Relaxed surfaces of Mg4CuIn (I422)

Miller indices refer to the conventional cell with roughly a = 6.7 Å, c = 5.5 Å. A slab's termination, or an adsorbate's site, needn't be the most stable one. Unless it was free, the lattice is the bulk crystal's, which may come from another functional.

A (101) slab (4 Cu, 4 In and 16 Mg atoms), relaxed in r2SCAN with the first 10 atoms held:
24
Lattice="5.5159 0 0 -1.278 5.3659 0 0 0 29.7865" pbc="T T F"
Cu 3.834 1.328 11.748
Mg 2.419 3.827 12.132
Mg -0.267 3.187 13.461
In 5.112 0.319 13.845
Mg 2.354 1.116 14.229
Mg 2.354 3.878 15.558
Cu -0.404 4.675 15.942
Mg 4.975 1.808 16.326
Mg 2.289 1.168 17.655
In 0.874 3.666 18.039
Mg 4.115 3.074 7.266
Mg 1.182 0.591 7.726
Cu 1.142 3.486 7.783
Mg 2.731 5.247 9.258
In 2.567 2.327 9.625
Mg -0.205 3.125 10.15
Mg 1.104 0.544 11.374
Mg 3.644 4.489 18.376
Mg 4.863 1.864 19.778
Cu 2.233 2.664 20.075
Mg 0.85 5.293 20.503
Mg 3.59 4.435 21.682
Mg 0.811 2.586 22.369
In 3.534 1.612 22.54
